Relaxed structures: Fm-3m Al(111) on C2/c LuNbO4(22-1)

14 cells of Al(111) on 2 of LuNbO4(22-1), with [2-31] along [102]; the film is strained by +0.4% and −1.4% in the plane and +0.6% along its normal. The learned potential PET-MAD placed the film on the substrate, for up to three pairs of terminations. DFT then relaxed up to 6 Å on each side of the interface, with the rest of the substrate held and the rest of the film rigid, and the same atoms of each slab alone.

The interface (Al84Lu28Nb28O112), relaxed in r2SCAN+rVV10:
252
Lattice="-0.1143 7.4363 0 -12.7699 0 0 0 0 48" pbc="T T F"
O -8.731 3.954 6.966
O -2.346 3.954 6.966
O -10.089 6.439 8.019
O -3.704 6.439 8.019
O -12.443 4.419 8.06
O -6.058 4.419 8.06
O -12.558 0.345 8.196
O -6.173 0.345 8.196
Nb -8.378 4.169 8.639
Nb -1.993 4.169 8.639
Nb -11.79 6.111 8.639
Nb -5.405 6.111 8.639
Lu -8.369 0.349 8.857
Lu -1.984 0.349 8.857
Lu -11.777 2.435 8.877
Lu -5.392 2.435 8.877
O -7.597 2.448 9.162
O -1.212 2.448 9.162
O -10.079 3.79 9.431
O -3.694 3.79 9.431
O -7.744 5.901 9.407
O -1.359 5.901 9.407
O -10.324 0.925 9.855
O -3.939 0.925 9.855
O -11.652 5.865 10.494
O -5.267 5.865 10.494
O -7.938 0.648 11.01
O -1.553 0.648 11.01
O -12.038 2.743 10.966
O -5.653 2.743 10.966
O -8.144 4.105 11.348
O -1.759 4.105 11.348
Nb -7.381 2.41 11.61
Nb -0.996 2.41 11.61
Lu -10.413 4.275 11.621
Lu -4.028 4.275 11.621
Nb -10.23 0.535 11.706
Nb -3.845 0.535 11.706
Lu -7.191 6.094 11.691
Lu -0.806 6.094 11.691
O -9.53 6.292 12.114
O -3.145 6.292 12.114
O -9.613 2.245 12.303
O -3.228 2.245 12.303
O -11.936 0.279 12.37
O -5.551 0.279 12.37
O -12.301 4.61 12.855
O -5.916 4.61 12.855
O -7.186 2.136 13.428
O -0.801 2.136 13.428
O -9.873 4.463 13.941
O -3.488 4.463 13.941
O -7.55 6.493 13.886
O -1.165 6.493 13.886
O -9.961 0.467 14.171
O -3.576 0.467 14.171
Nb -9.272 6.194 14.511
Nb -2.888 6.194 14.511
Lu -12.274 0.618 14.58
Lu -5.889 0.618 14.58
Lu -9.05 2.478 14.619
Lu -2.665 2.478 14.619
Nb -12.165 4.339 14.687
Nb -5.78 4.339 14.687
O -11.363 2.63 15.028
O -4.978 2.63 15.028
O -7.503 4.04 15.313
O -1.118 4.04 15.313
O -11.565 6.07 15.258
O -5.18 6.07 15.258
O -7.753 0.961 15.771
O -1.368 0.961 15.771
O -9.137 5.923 16.343
O -2.752 5.923 16.343
O -9.387 2.844 16.801
O -3.002 2.844 16.801
O -11.71 0.814 16.856
O -5.325 0.814 16.856
O -11.912 4.254 17.087
O -5.527 4.254 17.087
Nb -11.109 2.545 17.427
Nb -4.724 2.545 17.427
Lu -7.84 4.406 17.495
Lu -1.455 4.406 17.495
Lu -11.001 6.266 17.534
Lu -4.616 6.266 17.534
Nb -7.617 0.69 17.603
Nb -1.232 0.69 17.603
O -6.929 6.417 17.943
O -0.544 6.417 17.943
O -9.339 0.391 18.229
O -2.954 0.391 18.229
O -7.016 2.421 18.173
O -0.632 2.421 18.173
O -9.703 4.748 18.687
O -3.318 4.748 18.687
O -10.973 2.274 19.259
O -4.588 2.274 19.259
O -11.338 6.631 19.717
O -4.953 6.631 19.717
O -7.276 4.601 19.772
O -0.89 4.601 19.772
O -7.363 0.605 20.002
O -0.978 0.605 20.002
Nb -6.675 6.332 20.343
Nb -0.29 6.332 20.343
Lu -9.676 0.756 20.411
Lu -3.291 0.756 20.411
Lu -6.452 2.616 20.45
Lu -0.067 2.616 20.45
Nb -9.568 4.477 20.518
Nb -3.183 4.477 20.518
O -8.765 2.768 20.859
O -2.38 2.768 20.859
O -11.29 4.178 21.144
O -4.905 4.178 21.144
O -8.967 6.208 21.089
O -2.582 6.208 21.089
O -11.54 1.099 21.602
O -5.155 1.099 21.602
O -6.538 6.063 22.174
O -0.16 6.068 22.177
O -6.799 2.942 22.636
O -9.109 0.974 22.706
O -2.724 0.967 22.718
O -0.422 2.99 22.661
O -9.332 4.378 22.906
O -2.911 4.385 22.937
Nb -8.514 2.695 23.324
Nb -2.131 2.689 23.324
Lu -11.642 4.538 23.337
Lu -5.283 4.525 23.295
Lu -8.404 6.4 23.348
Nb -11.406 0.845 23.425
Nb -4.992 0.822 23.425
Lu -2.009 6.413 23.394
O -10.722 6.556 23.749
O -4.324 6.529 23.767
O -6.723 0.528 24.04
O -10.808 2.555 23.999
O -4.388 2.56 23.969
O -0.374 0.569 24.056
O -7.205 4.789 24.445
O -0.711 4.96 24.566
O -8.468 2.336 25.177
O -2.017 2.505 25.222
O -10.928 4.665 25.524
O -4.752 4.671 25.473
O -8.714 6.842 25.514
O -2.397 6.951 25.556
O -11.186 0.745 25.819
O -4.717 0.766 25.794
Nb -10.469 6.445 26.029
Nb -4.139 6.415 26.08
Lu -6.99 0.814 26.18
Lu -0.614 0.795 26.224
Lu -4.001 2.809 26.225
Lu -10.336 2.78 26.299
Nb -6.944 4.534 26.289
Nb -0.792 4.422 26.376
O -12.576 2.833 26.535
O -6.168 2.81 26.52
O -6.262 6.297 26.65
O -2.647 4.54 26.924
O -12.794 6.153 26.967
O -8.573 4.227 27.18
O -10.194 6.42 27.791
O -3.873 6.533 27.993
Al -2.895 5.099 28.781
Al -0.166 5.965 28.913
Al -8.406 4.199 29.075
Al -1.783 0.672 29.338
Al -9.196 1.588 29.297
Al -6.478 1.993 29.41
Al -3.768 2.57 29.428
Al -4.778 7.374 29.385
Al -11.903 1.113 29.49
Al -0.975 3.294 29.474
Al -11.099 3.735 29.518
Al -5.72 4.621 29.468
Al -7.45 6.827 29.509
Al -10.191 6.355 29.552
Al -1.737 6.297 31.478
Al -8.058 2.63 31.618
Al -4.414 5.78 31.619
Al -6.188 0.488 31.734
Al -3.44 0.989 31.653
Al -0.738 1.538 31.709
Al -10.747 2.109 31.718
Al -5.305 3.122 31.707
Al -2.599 3.679 31.672
Al -12.648 4.252 31.729
Al -9.89 4.752 31.722
Al -7.192 5.238 31.719
Al -11.795 6.869 31.684
Al -9.028 7.435 31.716
Al -10.464 0.5 33.989
Al -7.736 1.031 33.989
Al -5.008 1.562 33.989
Al -2.28 2.093 33.989
Al -12.321 2.625 33.989
Al -9.593 3.156 33.989
Al -6.865 3.687 33.989
Al -4.137 4.218 33.989
Al -1.408 4.749 33.989
Al -11.45 5.28 33.989
Al -8.722 5.812 33.989
Al -5.994 6.343 33.989
Al -3.265 6.874 33.989
Al -0.537 7.405 33.989
Al -1.951 0.5 36.299
Al -11.993 1.031 36.299
Al -9.265 1.562 36.299
Al -6.536 2.093 36.299
Al -3.808 2.625 36.299
Al -1.08 3.156 36.299
Al -11.121 3.687 36.299
Al -8.393 4.218 36.299
Al -5.665 4.749 36.299
Al -2.937 5.28 36.299
Al -0.208 5.812 36.299
Al -10.25 6.343 36.299
Al -7.522 6.874 36.299
Al -4.794 7.405 36.299
Al -6.206 0.515 38.604
Al -3.477 1.046 38.604
Al -0.749 1.577 38.604
Al -10.791 2.108 38.604
Al -8.062 2.639 38.604
Al -5.334 3.17 38.604
Al -2.606 3.702 38.604
Al -12.648 4.233 38.604
Al -9.919 4.764 38.604
Al -7.191 5.295 38.604
Al -4.463 5.826 38.604
Al -1.735 6.357 38.604
Al -11.776 6.889 38.604
Al -9.048 7.42 38.604
Al -10.456 0.529 40.929
Al -7.728 1.06 40.929
Al -5 1.591 40.929
Al -2.272 2.122 40.929
Al -12.313 2.653 40.929
Al -9.585 3.184 40.929
Al -6.857 3.716 40.929
Al -4.128 4.247 40.929
Al -1.4 4.778 40.929
Al -11.442 5.309 40.929
Al -8.714 5.84 40.929
Al -5.985 6.371 40.929
Al -3.257 6.902 40.929
Al -0.529 7.434 40.929

The strained slab of Fm-3m Al(111) alone (Al84), relaxed in r2SCAN+rVV10:
84
Lattice="-0.1143 7.4363 0 -12.7699 0 0 0 0 25.6" pbc="T T F"
Al -1.924 0.492 7.014
Al -11.966 1.024 7.014
Al -9.238 1.555 7.014
Al -6.509 2.086 7.014
Al -3.781 2.617 7.014
Al -1.053 3.148 7.014
Al -11.094 3.679 7.014
Al -8.366 4.21 7.014
Al -5.638 4.742 7.014
Al -2.91 5.273 7.014
Al -0.181 5.804 7.014
Al -10.223 6.335 7.014
Al -7.495 6.866 7.014
Al -4.767 7.397 7.014
Al -6.175 0.507 9.34
Al -3.447 1.038 9.34
Al -0.718 1.569 9.34
Al -10.76 2.1 9.34
Al -8.032 2.632 9.34
Al -5.304 3.163 9.34
Al -2.575 3.694 9.34
Al -12.617 4.225 9.34
Al -9.889 4.756 9.34
Al -7.16 5.287 9.34
Al -4.432 5.819 9.34
Al -1.704 6.35 9.34
Al -11.746 6.881 9.34
Al -9.017 7.412 9.34
Al -10.429 0.522 11.645
Al -7.701 1.053 11.645
Al -4.973 1.584 11.645
Al -2.244 2.115 11.645
Al -12.286 2.647 11.645
Al -9.558 3.178 11.645
Al -6.83 3.709 11.645
Al -4.101 4.24 11.645
Al -1.373 4.771 11.645
Al -11.415 5.302 11.645
Al -8.687 5.834 11.645
Al -5.958 6.365 11.645
Al -3.23 6.896 11.645
Al -0.502 7.427 11.645
Al -1.916 0.522 13.955
Al -11.958 1.053 13.955
Al -9.229 1.584 13.955
Al -6.501 2.115 13.955
Al -3.773 2.647 13.955
Al -1.045 3.178 13.955
Al -11.086 3.709 13.955
Al -8.358 4.24 13.955
Al -5.63 4.771 13.955
Al -2.902 5.302 13.955
Al -0.173 5.834 13.955
Al -10.215 6.365 13.955
Al -7.487 6.896 13.955
Al -4.758 7.427 13.955
Al -8.899 0.005 16.26
Al -6.17 0.537 16.26
Al -3.442 1.068 16.26
Al -0.714 1.599 16.26
Al -10.755 2.13 16.26
Al -8.027 2.661 16.26
Al -5.299 3.192 16.26
Al -2.571 3.724 16.26
Al -12.613 4.255 16.26
Al -9.884 4.786 16.26
Al -7.156 5.317 16.26
Al -4.428 5.848 16.26
Al -1.7 6.38 16.26
Al -11.741 6.911 16.26
Al -0.379 0.019 18.586
Al -10.421 0.551 18.586
Al -7.693 1.082 18.586
Al -4.965 1.613 18.586
Al -2.236 2.144 18.586
Al -12.278 2.675 18.586
Al -9.55 3.207 18.586
Al -6.821 3.738 18.586
Al -4.093 4.269 18.586
Al -1.365 4.8 18.586
Al -11.407 5.331 18.586
Al -8.678 5.862 18.586
Al -5.95 6.393 18.586
Al -3.222 6.925 18.586
